Relaxed surfaces of Y2Co3Ga9 (Cmcm)

Miller indices refer to the conventional cell with roughly a = 12.6 Å, b = 7.3 Å, c = 9.4 Å. A slab's termination, or an adsorbate's site, needn't be the most stable one. Unless it was free, the lattice is the bulk crystal's, which may come from another functional.

A (001) slab with Co6Ga26 beyond the crystal's formula (18 Co, 62 Ga and 8 Y atoms), relaxed in r2SCAN:
88
Lattice="7.2797 0 0 -0.0398 12.6318 0 0 0 32.9724" pbc="T T F"
Ga 2.669 7.865 8.792
Ga 3.924 5.815 9.492
Ga 0.276 8.539 9.633
Ga 3.288 10.268 9.638
Ga 4.101 2.999 9.677
Ga 6.345 4.3 9.707
Ga 0.657 11.33 9.678
Ga 2.324 4.286 10.974
Ga 6.026 6.501 10.966
Ga 5.937 10.476 11.014
Ga 2.455 12.621 11.014
Ga 6.119 2.01 11.141
Ga 2.393 8.411 11.429
Co 3.603 2.044 11.771
Co 0.055 4.228 11.825
Co 0.016 12.547 11.795
Co 3.597 6.337 11.903
Co 7.161 8.421 11.996
Co 3.668 10.581 11.973
Ga 1.21 2.087 12.161
Ga 4.908 0.013 12.252
Ga 4.846 4.208 12.278
Ga 1.15 6.334 12.294
Ga 4.788 8.437 12.387
Ga 1.201 10.487 12.393
Y 2.437 4.211 14.038
Ga 6.844 0.78 14.11
Ga 4.533 2.102 14.084
Ga 6.833 3.422 14.092
Y 6.012 6.279 14.074
Y 6.058 10.537 14.109
Y 2.392 12.63 14.068
Ga 3.139 7.115 14.192
Ga 0.84 8.416 14.239
Ga 3.17 9.779 14.246
Ga 1.185 2.106 15.818
Ga 4.865 0.015 15.85
Ga 4.841 4.184 15.904
Ga 1.187 6.315 15.851
Ga 4.833 8.421 15.879
Ga 1.188 10.531 15.942
Co 3.567 2.067 16.412
Co 0.029 4.234 16.418
Co 0 0 16.486
Co 3.62 6.316 16.486
Co 7.211 8.398 16.554
Co 3.673 10.565 16.56
Ga 6.052 2.101 17.03
Ga 2.407 4.21 17.093
Ga 6.053 6.317 17.122
Ga 2.399 8.447 17.068
Ga 2.375 12.617 17.122
Ga 6.055 10.526 17.154
Ga 4.07 2.853 18.727
Ga 6.4 4.216 18.733
Ga 4.101 5.517 18.781
Y 4.848 0.001 18.905
Y 1.182 2.095 18.863
Y 1.228 6.352 18.898
Y 4.803 8.421 18.934
Ga 0.407 9.21 18.881
Ga 2.707 10.53 18.888
Ga 0.396 11.852 18.863
Ga 6.039 2.144 20.579
Ga 2.452 4.195 20.586
Ga 6.09 6.298 20.678
Ga 2.394 8.424 20.695
Ga 2.331 12.619 20.72
Ga 6.03 10.545 20.811
Co 3.572 2.051 20.999
Co 0.079 4.211 20.976
Co 3.643 6.294 21.07
Co 7.185 8.404 21.147
Co 7.224 0.085 21.177
Co 3.637 10.588 21.202
Ga 4.847 4.22 21.543
Ga 1.121 10.622 21.831
Ga 4.785 0.011 21.958
Ga 1.303 2.156 21.958
Ga 1.214 6.131 22.007
Ga 4.916 8.346 21.999
Ga 6.583 1.302 23.294
Ga 3.952 2.364 23.335
Ga 6.964 4.093 23.339
Ga 0.895 8.331 23.265
Ga 3.139 9.633 23.296
Ga 3.316 6.816 23.481
Ga 4.571 4.767 24.18

A (001) slab with Co6Ga22 beyond the crystal's formula (18 Co, 58 Ga and 8 Y atoms), relaxed in r2SCAN:
84
Lattice="7.2996 0 0 0 12.5974 0 0 0 32.9724" pbc="T T F"
Ga 1.259 0.982 8.903
Ga 6.435 12.487 9.372
Ga 3.807 1.469 9.672
Ga 0.623 3.317 9.739
Ga 4.213 11.267 9.742
Ga 6.012 2.104 11.028
Ga 2.579 4.354 11.024
Ga 6.299 10.349 10.957
Ga 2.404 8.38 11.077
Ga 6.072 6.326 11.296
Ga 2.324 12.585 11.256
Co 7.242 0.034 11.836
Co 0.002 4.171 11.821
Co 3.621 10.461 11.823
Co 3.602 6.333 11.933
Co 0.041 8.441 11.946
Co 3.675 2.205 11.951
Ga 1.197 6.313 12.139
Ga 4.87 8.41 12.095
Ga 1.253 2.114 12.325
Ga 4.898 4.256 12.259
Ga 1.236 10.501 12.263
Ga 4.837 12.592 12.292
Y 6.069 2.102 14.074
Y 2.437 4.24 14.087
Ga 6.873 4.976 14.149
Y 2.441 8.37 14.111
Y 6.058 10.495 14.056
Ga 3.192 11.27 14.14
Ga 0.888 12.595 14.139
Ga 3.2 1.34 14.186
Ga 4.577 6.319 14.154
Ga 6.865 7.62 14.163
Ga 1.216 2.095 15.846
Ga 4.873 4.221 15.835
Ga 1.22 10.508 15.843
Ga 1.197 6.298 15.93
Ga 4.888 8.379 15.852
Ga 4.859 12.596 15.93
Co 0 0 16.486
Co 3.643 2.159 16.512
Co 7.289 4.13 16.483
Co 3.65 6.299 16.486
Co 0.011 8.467 16.49
Co 3.657 10.438 16.46
Ga 2.441 0.001 17.042
Ga 6.103 6.3 17.043
Ga 6.08 2.089 17.129
Ga 2.412 4.218 17.121
Ga 2.427 8.376 17.138
Ga 6.083 10.502 17.126
Ga 6.411 0.002 18.833
Ga 4.107 1.327 18.832
Ga 0.435 4.977 18.809
Ga 2.723 6.279 18.818
Ga 0.426 7.622 18.823
Ga 4.099 11.258 18.787
Y 1.241 2.102 18.916
Y 4.859 4.228 18.862
Y 4.862 8.357 18.886
Y 1.231 10.495 18.898
Ga 6.046 10.483 20.648
Ga 2.462 0.005 20.681
Ga 6.064 2.096 20.709
Ga 2.402 8.341 20.714
Ga 6.103 6.285 20.834
Ga 2.43 4.187 20.878
Co 7.259 4.156 21.026
Co 3.697 6.264 21.039
Co 3.624 10.392 21.021
Co 3.678 2.137 21.149
Co 0.057 12.563 21.137
Co 7.298 8.426 21.152
Ga 4.976 0.012 21.716
Ga 1.227 6.271 21.677
Ga 4.896 4.218 21.896
Ga 4.72 8.244 21.948
Ga 1.288 10.494 21.944
Ga 1.001 2.248 22.016
Ga 3.086 1.331 23.23
Ga 6.676 9.28 23.234
Ga 3.492 11.129 23.301
Ga 0.864 0.111 23.601
Ga 6.041 11.616 24.069

A (001) slab with Co3Ga6 beyond the crystal's formula (9 Co, 24 Ga and 4 Y atoms), relaxed in r2SCAN:
37
Lattice="7.2797 0 0 -3.62 6.3159 0 0 0 25.9918" pbc="T T F"
Ga 6.067 2.101 7.545
Ga -1.194 6.309 7.545
Ga 2.438 4.208 7.796
Co 0.029 0.049 8.444
Co 3.674 2.052 8.437
Co -0.047 4.208 8.437
Ga 1.224 2.112 8.511
Ga 4.851 4.205 8.523
Ga 1.236 6.3 8.523
Y 2.413 0.004 10.566
Y -1.197 2.096 10.566
Ga 3.196 5.516 10.649
Ga 3.197 2.875 10.658
Ga 0.905 4.203 10.658
Ga 1.235 2.131 12.425
Ga 4.828 4.208 12.363
Ga 1.25 6.281 12.363
Co 0 0 12.996
Co 3.731 2.056 12.996
Co -0.071 4.26 12.996
Ga 2.409 0.035 13.628
Ga -1.168 2.108 13.628
Ga 2.425 4.185 13.566
Ga 0.463 0.8 15.343
Ga 2.755 2.113 15.334
Ga 0.463 3.441 15.334
Y 4.856 4.22 15.426
Y 1.247 6.312 15.426
Ga 2.424 0.016 17.468
Ga -1.191 2.111 17.468
Ga 2.436 4.204 17.481
Co 3.631 6.267 17.547
Co 3.707 2.108 17.555
Co -0.015 4.264 17.555
Ga 1.222 2.108 18.196
Ga 4.854 0.007 18.446
Ga -2.407 4.214 18.446

A (001) slab with Co6Ga24 beyond the crystal's formula (18 Co, 60 Ga and 8 Y atoms), relaxed in r2SCAN:
86
Lattice="7.2797 0 0 -0.0398 12.6318 0 0 0 32.9724" pbc="T T F"
Ga 2.902 7.587 8.844
Ga 4.058 5.538 9.442
Ga 4.136 2.89 9.707
Ga 6.447 4.192 9.73
Ga 0.459 7.869 9.664
Ga 3.918 9.789 9.706
Ga 2.362 4.245 11.027
Ga 6.005 6.372 11.032
Ga 6.142 10.571 11.039
Ga 6.162 1.932 11.09
Ga 2.366 12.583 11.09
Ga 2.41 8.422 11.427
Co 3.591 2.028 11.812
Co 3.615 6.329 11.842
Co 0.079 4.22 11.882
Co 7.201 8.42 11.877
Co 3.654 10.584 11.874
Co 0.006 12.56 11.921
Ga 4.886 0.002 12.237
Ga 1.208 2.075 12.202
Ga 1.204 10.507 12.246
Ga 4.871 4.158 12.297
Ga 1.183 6.312 12.331
Ga 4.841 8.442 12.35
Ga 4.534 2.084 14.111
Ga 6.835 3.42 14.134
Y 2.45 4.196 14.074
Y 6.03 6.279 14.081
Y 6.065 10.548 14.116
Y 2.375 12.626 14.126
Ga 6.833 0.787 14.15
Ga 3.161 7.114 14.152
Ga 0.847 8.435 14.184
Ga 3.175 9.786 14.188
Ga 4.861 0.01 15.835
Ga 1.185 2.109 15.841
Ga 1.199 6.327 15.844
Ga 4.843 4.193 15.919
Ga 4.824 8.423 15.851
Ga 1.194 10.516 15.94
Co 3.575 2.08 16.441
Co 0 0 16.486
Co 0.036 4.249 16.46
Co 3.62 6.316 16.486
Co 7.204 8.383 16.513
Co 3.665 10.552 16.531
Ga 6.046 2.116 17.032
Ga 2.416 4.208 17.122
Ga 6.041 6.305 17.128
Ga 2.397 8.439 17.054
Ga 6.055 10.522 17.132
Ga 2.379 12.622 17.137
Y 4.865 0.006 18.846
Ga 4.065 2.845 18.785
Ga 6.393 4.196 18.789
Ga 4.079 5.518 18.821
Ga 0.405 9.212 18.838
Ga 0.407 11.845 18.822
Y 1.175 2.084 18.857
Y 1.21 6.353 18.891
Y 4.79 8.436 18.899
Ga 2.706 10.548 18.861
Ga 2.399 4.19 20.622
Ga 6.057 6.32 20.641
Ga 6.036 2.125 20.727
Ga 2.369 8.474 20.675
Ga 2.354 12.63 20.735
Ga 6.032 10.557 20.77
Co 7.234 0.072 21.052
Co 3.586 2.048 21.098
Co 0.039 4.212 21.095
Co 3.625 6.303 21.13
Co 7.161 8.412 21.09
Co 3.649 10.604 21.16
Ga 4.83 4.21 21.545
Ga 4.874 0.049 21.882
Ga 1.098 2.061 21.934
Ga 1.235 6.26 21.941
Ga 4.878 8.387 21.945
Ga 1.078 10.7 21.882
Ga 0.793 8.44 23.242
Ga 3.322 2.843 23.266
Ga 6.781 4.763 23.308
Ga 3.104 9.742 23.265
Ga 3.182 7.093 23.53
Ga 4.338 5.044 24.128

A (001) slab with Co6Ga18 beyond the crystal's formula (18 Co, 54 Ga and 8 Y atoms), relaxed in r2SCAN:
80
Lattice="7.2996 0 0 0 12.5974 0 0 0 29.3705" pbc="T T F"
Ga 4.085 1.314 7.931
Ga 4.085 11.284 7.931
Ga 6.451 0 8
Ga 6.216 2.362 9.028
Ga 6.216 10.235 9.028
Ga 2.385 4.247 9.278
Ga 2.385 8.35 9.278
Ga 2.34 0 9.462
Ga 6.05 6.299 9.488
Co 3.613 2.19 10.04
Co 3.613 10.408 10.04
Co 0.007 4.162 10.135
Co 3.563 6.299 10.138
Co 0.007 8.436 10.135
Co 0.01 0 10.152
Ga 4.843 4.238 10.346
Ga 1.165 6.299 10.313
Ga 4.843 8.36 10.346
Ga 1.218 2.118 10.428
Ga 1.218 10.48 10.428
Ga 4.863 0 10.453
Y 6.077 2.086 12.206
Y 6.077 10.511 12.206
Ga 3.207 1.342 12.332
Y 2.415 4.24 12.312
Y 2.415 8.357 12.312
Ga 3.207 11.256 12.332
Ga 0.935 0 12.386
Ga 6.845 4.979 12.363
Ga 4.557 6.299 12.351
Ga 6.845 7.618 12.363
Ga 4.878 4.209 14.03
Ga 4.878 8.389 14.03
Ga 4.852 0 14.113
Ga 1.222 2.085 14.071
Ga 1.194 6.299 14.14
Ga 1.222 10.513 14.071
Co 0 0 14.685
Co 3.65 2.163 14.685
Co 0 4.121 14.685
Co 3.65 6.299 14.685
Co 0 8.476 14.685
Co 3.65 10.435 14.685
Ga 6.105 6.299 15.231
Ga 2.448 0 15.257
Ga 6.078 2.085 15.3
Ga 2.422 4.209 15.34
Ga 2.422 8.389 15.34
Ga 6.078 10.513 15.3
Ga 6.365 0 16.985
Ga 4.093 1.342 17.038
Ga 0.454 4.979 17.007
Ga 2.742 6.299 17.02
Ga 0.454 7.618 17.007
Ga 4.093 11.256 17.038
Y 4.884 4.24 17.058
Y 4.884 8.357 17.058
Y 1.223 2.086 17.164
Y 1.223 10.511 17.164
Ga 2.436 0 18.917
Ga 6.082 2.118 18.943
Ga 6.082 10.48 18.943
Ga 2.456 4.238 19.025
Ga 2.456 8.36 19.025
Ga 6.135 6.299 19.058
Co 7.29 0 19.218
Co 7.292 4.162 19.235
Co 3.737 6.299 19.233
Co 7.292 8.436 19.235
Co 3.686 2.19 19.33
Co 3.686 10.408 19.33
Ga 4.96 0 19.909
Ga 1.25 6.299 19.883
Ga 4.915 4.247 20.092
Ga 4.915 8.35 20.092
Ga 1.084 2.362 20.342
Ga 1.084 10.235 20.342
Ga 0.849 0 21.371
Ga 3.215 1.314 21.439
Ga 3.215 11.284 21.439

A (001) slab with Co6Ga16 beyond the crystal's formula (18 Co, 52 Ga and 8 Y atoms), relaxed in r2SCAN:
78
Lattice="7.2996 0 0 0 12.5974 0 0 0 29.3705" pbc="T T F"
Ga 4.134 1.253 7.951
Ga 4.134 11.345 7.951
Ga 6.196 2.169 9.229
Ga 6.196 10.428 9.229
Ga 2.371 4.236 9.254
Ga 2.371 8.361 9.254
Ga 2.273 0 9.468
Ga 6.055 6.299 9.467
Co 3.618 2.169 10.017
Co 3.618 10.428 10.017
Co 7.297 4.148 10.136
Co 3.557 6.299 10.142
Co 7.297 8.449 10.136
Co 7.22 0 10.164
Ga 4.851 4.226 10.286
Ga 1.158 6.299 10.27
Ga 4.851 8.372 10.286
Ga 1.209 2.113 10.393
Ga 1.209 10.484 10.393
Ga 4.842 0 10.521
Ga 3.203 1.341 12.329
Y 6.075 2.108 12.283
Y 2.424 4.247 12.29
Ga 4.571 6.299 12.339
Y 2.424 8.351 12.29
Y 6.075 10.49 12.283
Ga 3.203 11.257 12.329
Ga 0.905 0 12.367
Ga 6.848 4.981 12.359
Ga 6.848 7.616 12.359
Ga 1.229 2.08 14.046
Ga 4.874 4.222 14.042
Ga 4.874 8.376 14.042
Ga 1.229 10.517 14.046
Ga 4.853 0 14.13
Ga 1.189 6.299 14.134
Co 0 0 14.685
Co 3.65 2.158 14.685
Co 0 4.115 14.685
Co 3.65 6.299 14.685
Co 0 8.482 14.685
Co 3.65 10.439 14.685
Ga 2.447 0 15.24
Ga 6.111 6.299 15.236
Ga 6.071 2.08 15.325
Ga 2.426 4.222 15.329
Ga 2.426 8.376 15.329
Ga 6.071 10.517 15.325
Ga 6.395 0 17.003
Ga 4.097 1.341 17.042
Ga 0.452 4.981 17.012
Ga 2.729 6.299 17.032
Ga 0.452 7.616 17.012
Ga 4.097 11.257 17.042
Y 1.225 2.108 17.088
Y 4.875 4.247 17.081
Y 4.875 8.351 17.081
Y 1.225 10.49 17.088
Ga 2.458 0 18.849
Ga 6.091 2.113 18.977
Ga 6.091 10.484 18.977
Ga 2.449 4.226 19.085
Ga 6.141 6.299 19.1
Ga 2.449 8.372 19.085
Co 0.08 0 19.207
Co 0.003 4.148 19.234
Co 3.743 6.299 19.228
Co 0.003 8.449 19.234
Co 3.682 2.169 19.354
Co 3.682 10.428 19.354
Ga 5.027 0 19.903
Ga 1.245 6.299 19.904
Ga 1.103 2.169 20.142
Ga 4.928 4.236 20.117
Ga 4.928 8.361 20.117
Ga 1.103 10.428 20.142
Ga 3.165 1.253 21.42
Ga 3.165 11.345 21.42

A (001) slab with CoGa8 beyond the crystal's formula (7 Co, 26 Ga and 4 Y atoms), relaxed in r2SCAN:
37
Lattice="7.2797 0 0 -3.62 6.3159 0 0 0 25.9918" pbc="T T F"
Ga -0.92 2.125 7.454
Ga -1.34 6.084 7.461
Ga 2.367 4.353 7.702
Ga 3.678 2.07 8.163
Co 0.025 0.043 8.394
Co -0.024 4.216 8.382
Ga 1.249 6.288 8.748
Ga 1.214 2.127 8.814
Ga -2.414 4.23 8.807
Y 2.42 0.028 10.625
Y -1.205 2.103 10.622
Ga 0.89 4.211 10.645
Ga 3.212 5.541 10.644
Ga 3.173 2.912 10.755
Ga 1.238 6.296 12.344
Ga 1.207 2.112 12.446
Ga -2.405 4.226 12.351
Co 0 0 12.996
Co 3.696 2.079 13.015
Co -0.036 4.237 12.977
Ga 2.453 4.204 13.545
Ga 2.422 0.019 13.648
Ga 6.064 2.089 13.641
Ga 0.487 3.404 15.237
Ga 0.448 0.774 15.347
Ga 2.77 2.104 15.347
Y -2.415 4.213 15.37
Y 1.24 6.288 15.367
Ga 2.41 0.028 17.244
Ga 6.073 2.086 17.184
Ga 2.446 4.189 17.178
Co 3.684 2.1 17.609
Co 3.634 6.273 17.597
Ga -0.018 4.246 17.829
Ga 1.293 1.963 18.29
Ga 5 0.231 18.531
Ga 4.58 4.19 18.538

A (001) slab with Co3Ga12 beyond the crystal's formula (9 Co, 30 Ga and 4 Y atoms), relaxed in r2SCAN:
43
Lattice="7.2797 0 0 -3.62 6.3159 0 0 0 29.3705" pbc="T T F"
Ga 0.453 0.782 7.928
Ga 2.8 2.168 7.929
Ga 0.489 3.507 7.929
Ga 5.954 2.12 9.211
Ga -1.121 6.219 9.211
Ga 2.502 4.318 9.409
Co 0.006 0.01 10.099
Co 3.722 2.08 10.083
Co -0.046 4.264 10.083
Ga 1.238 2.136 10.511
Ga 4.851 4.221 10.522
Ga 1.25 6.308 10.522
Y 2.404 0.032 12.277
Y -1.167 2.101 12.277
Ga 3.209 2.877 12.359
Ga 0.9 4.215 12.359
Ga 3.2 5.523 12.376
Ga 4.849 0.001 14.05
Ga -2.41 4.207 14.05
Ga 1.224 2.112 14.134
Co 0 0 14.685
Co 3.693 2.078 14.685
Co -0.033 4.238 14.685
Ga 2.436 4.204 15.236
Ga 6.07 2.108 15.321
Ga -1.189 6.315 15.321
Ga 0.459 0.793 16.994
Ga 2.759 2.101 17.011
Ga 0.451 3.439 17.011
Y 4.827 4.214 17.093
Y 1.256 6.284 17.093
Ga 2.41 0.008 18.849
Ga -1.192 2.094 18.849
Ga 2.422 4.18 18.859
Co 3.706 2.052 19.288
Co -0.062 4.236 19.288
Co 3.654 6.306 19.272
Ga 1.158 1.998 19.962
Ga 4.781 0.096 20.16
Ga -2.294 4.196 20.16
Ga 3.171 2.809 21.442
Ga 0.86 4.148 21.442
Ga 3.207 5.534 21.443

A (001) slab with Co3Ga16 beyond the crystal's formula (6 Co, 25 Ga and 2 Y atoms), relaxed in r2SCAN:
33
Lattice="7.2797 0 0 -3.62 6.3159 0 0 0 24.6803" pbc="T T F"
Ga 0.718 1.24 7.348
Ga 4.372 4.824 7.319
Ga 2.011 6.192 7.319
Ga 3.626 2.046 7.724
Ga -0.028 4.163 7.724
Ga 6.019 1.976 9.236
Ga -1.278 6.205 9.236
Ga 2.373 4.096 9.324
Co 3.615 6.239 9.968
Co 3.611 1.92 10.123
Co -0.13 4.087 10.123
Ga 1.171 2.021 10.476
Ga 4.748 4.091 10.485
Ga 1.188 6.154 10.485
Y 5.989 1.996 12.34
Ga 3.124 2.783 12.34
Ga 0.86 4.094 12.34
Ga 3.147 5.431 12.34
Y -1.246 6.188 12.34
Ga 1.171 2.021 14.204
Ga 4.748 4.091 14.195
Ga 1.188 6.154 14.195
Co 3.611 1.92 14.557
Co -0.13 4.087 14.557
Co 3.615 6.239 14.712
Ga 6.019 1.976 15.444
Ga 2.373 4.096 15.356
Ga -1.278 6.205 15.444
Ga 3.626 2.046 16.956
Ga -0.028 4.163 16.956
Ga 0.718 1.24 17.333
Ga 4.372 4.824 17.362
Ga 2.011 6.192 17.362

A (001) slab with Ga6 beyond the crystal's formula (12 Co, 42 Ga and 8 Y atoms), relaxed in r2SCAN:
62
Lattice="7.2797 0 0 -0.0398 12.6318 0 0 0 24.6803" pbc="T T F"
Ga 3.244 7.052 7.517
Ga 4.285 2.035 7.58
Ga 6.906 3.523 7.556
Y 2.466 4.268 7.559
Y 6.085 6.298 7.559
Ga 0.651 8.513 7.572
Ga 6.669 0.948 7.953
Ga 3.01 9.637 7.96
Ga 4.705 12.561 9.227
Ga 1.27 2.1 9.276
Ga 4.926 4.169 9.282
Ga 1.279 6.373 9.257
Ga 4.879 8.429 9.258
Ga 1.089 10.573 9.352
Co 3.701 6.301 10.035
Co 3.662 10.546 10.034
Co 7.248 0.019 10.052
Co 3.593 2.077 10.077
Co 0.153 4.272 10.084
Co 7.187 8.339 10.066
Ga 6.053 10.505 10.418
Ga 2.361 12.611 10.426
Ga 6.051 2.181 10.506
Ga 2.391 8.403 10.502
Ga 2.516 4.232 10.61
Ga 6.076 6.247 10.606
Y 4.905 0.019 12.282
Y 1.195 2.091 12.341
Y 4.815 8.407 12.34
Ga 0.436 9.19 12.304
Ga 2.75 10.523 12.316
Ga 0.46 11.822 12.33
Ga 4.096 2.874 12.376
Ga 6.41 4.207 12.364
Ga 4.12 5.506 12.351
Y 1.245 6.335 12.399
Ga 6.136 10.548 14.071
Ga 2.417 12.563 14.074
Ga 6.051 2.087 14.179
Ga 2.392 8.497 14.174
Ga 2.433 4.189 14.263
Ga 6.021 6.295 14.254
Co 3.567 2.024 14.614
Co 0.042 4.231 14.647
Co 3.589 6.335 14.628
Co 7.213 8.392 14.603
Co 3.773 10.587 14.597
Co 0.041 12.617 14.646
Ga 4.748 4.257 15.329
Ga 4.939 0.057 15.423
Ga 1.259 2.113 15.423
Ga 4.89 8.416 15.405
Ga 1.267 10.485 15.398
Ga 1.085 6.245 15.453
Ga 6.67 3.321 16.721
Ga 3.009 7.264 16.727
Ga 4.311 2.197 17.108
Ga 0.625 8.351 17.1
Ga 3.246 9.839 17.125
Y 6.086 10.584 17.121
Y 2.426 12.614 17.121
Ga 6.903 0.736 17.163

A (001) slab with Ga3Y2 beyond the crystal's formula (6 Co, 21 Ga and 6 Y atoms), relaxed in r2SCAN:
33
Lattice="7.2797 0 0 -3.62 6.3159 0 0 0 24.6803" pbc="T T F"
Ga 0.44 0.759 7.487
Ga 2.789 2.112 7.507
Ga 0.445 3.469 7.507
Y 4.86 4.221 7.597
Y 1.245 6.315 7.597
Ga 2.393 0.062 9.282
Ga -1.137 2.107 9.282
Ga 2.412 4.163 9.347
Co 3.737 2.064 10.028
Co -0.067 4.269 10.028
Co 3.651 6.3 10.022
Ga 1.237 2.134 10.461
Ga 4.833 4.202 10.608
Ga 1.242 6.283 10.608
Y 2.397 0.024 12.34
Y -1.171 2.091 12.34
Ga 3.206 2.863 12.34
Ga 0.889 4.205 12.34
Ga 3.198 5.519 12.34
Ga 4.833 4.202 14.073
Ga 1.242 6.283 14.073
Ga 1.237 2.134 14.219
Co 3.737 2.064 14.652
Co -0.067 4.269 14.652
Co 3.651 6.3 14.659
Ga 2.412 4.163 15.333
Ga 2.393 0.062 15.398
Ga -1.137 2.107 15.398
Y 4.86 4.221 17.083
Y 1.245 6.315 17.083
Ga 0.44 0.759 17.193
Ga 2.789 2.112 17.174
Ga 0.445 3.469 17.174

A (001) slab with Ga17Y2 beyond the crystal's formula (3 Co, 26 Ga and 4 Y atoms), relaxed in r2SCAN:
33
Lattice="7.2797 0 0 -3.62 6.3159 0 0 0 25.7687" pbc="T T F"
Ga 2.429 4.193 6.532
Ga 0.028 0.049 8.204
Ga 3.675 2.053 8.231
Ga -0.047 4.209 8.231
Ga 1.256 2.167 8.433
Ga 4.784 4.207 8.449
Ga 1.271 6.242 8.449
Y 2.424 0.003 10.376
Y -1.203 2.104 10.376
Ga 3.186 2.907 10.63
Ga 0.938 4.21 10.63
Ga 3.194 5.513 10.603
Ga 4.844 0.014 12.266
Ga 1.21 2.088 12.33
Ga -2.397 4.21 12.266
Co 0 0 12.884
Co 3.691 2.079 12.884
Co -0.032 4.237 12.884
Ga 2.45 4.228 13.439
Ga 6.057 2.106 13.502
Ga -1.185 6.302 13.502
Ga 2.722 2.106 15.139
Ga 0.473 3.409 15.139
Ga 0.465 0.803 15.166
Y 4.863 4.212 15.393
Y 1.236 6.313 15.393
Ga 2.389 0.074 17.32
Ga -1.124 2.109 17.32
Ga 2.404 4.149 17.336
Ga 3.707 2.107 17.538
Ga -0.016 4.263 17.538
Ga 3.631 6.267 17.565
Ga 1.23 2.123 19.236

A (001) slab with Co6Ga14 beyond the crystal's formula (18 Co, 50 Ga and 8 Y atoms), relaxed in r2SCAN:
76
Lattice="7.2797 0 0 -0.0398 12.6318 0 0 0 29.3705" pbc="T T F"
Ga 3.104 7.199 7.916
Ga 4.869 0.037 9.235
Ga 1.207 2.123 9.247
Ga 1.051 6.302 9.184
Ga 4.893 8.551 9.173
Ga 4.83 4.223 9.513
Ga 1.196 10.52 9.494
Co 7.255 0.085 10.138
Co 3.608 2.065 10.133
Co 0.032 4.239 10.139
Co 3.579 6.355 10.127
Co 7.216 8.396 10.096
Co 3.661 10.532 10.102
Ga 2.424 0.002 10.217
Ga 6.057 2.142 10.245
Ga 6.06 10.58 10.247
Ga 2.408 4.21 10.254
Ga 6.003 6.331 10.275
Ga 2.375 8.447 10.447
Y 1.199 6.284 12.242
Y 4.837 8.408 12.226
Y 4.869 0.028 12.258
Y 1.189 2.1 12.277
Ga 0.43 9.192 12.338
Ga 2.731 10.541 12.34
Ga 0.433 11.84 12.339
Ga 4.069 2.886 12.367
Ga 6.358 4.195 12.366
Ga 4.073 5.519 12.364
Ga 6.07 10.526 14.036
Ga 6.04 2.131 14.136
Ga 2.434 4.214 14.075
Ga 6.03 6.289 14.055
Ga 2.399 8.434 14.097
Ga 2.375 12.609 14.057
Co 0 0 14.685
Co 3.55 2.065 14.707
Co 0.05 4.255 14.711
Co 3.62 6.316 14.685
Co 7.19 8.377 14.659
Co 3.69 10.567 14.664
Ga 1.2 10.501 15.235
Ga 4.865 0.022 15.313
Ga 1.17 2.106 15.334
Ga 4.841 4.198 15.273
Ga 1.21 6.343 15.316
Ga 4.805 8.418 15.296
Ga 6.807 0.791 17.032
Ga 4.509 2.091 17.031
Ga 6.81 3.44 17.033
Ga 3.167 7.113 17.006
Ga 0.882 8.437 17.005
Ga 3.171 9.746 17.004
Y 2.403 4.224 17.145
Y 6.041 6.347 17.129
Y 6.051 10.532 17.094
Y 2.371 12.603 17.113
Ga 4.865 4.184 18.923
Ga 1.18 2.051 19.124
Ga 1.237 6.3 19.096
Ga 4.832 8.421 19.117
Ga 1.183 10.49 19.125
Co 3.661 6.277 19.243
Co 7.208 8.393 19.232
Co 3.632 10.567 19.237
Co -0.015 12.547 19.233
Ga 4.816 12.63 19.153
Co 3.579 2.1 19.269
Co 0.024 4.236 19.274
Ga 6.044 2.112 19.877
Ga 2.41 8.408 19.857
Ga 6.033 10.509 20.123
Ga 2.371 12.595 20.136
Ga 2.347 4.081 20.198
Ga 6.189 6.33 20.186
Ga 4.136 5.433 21.455
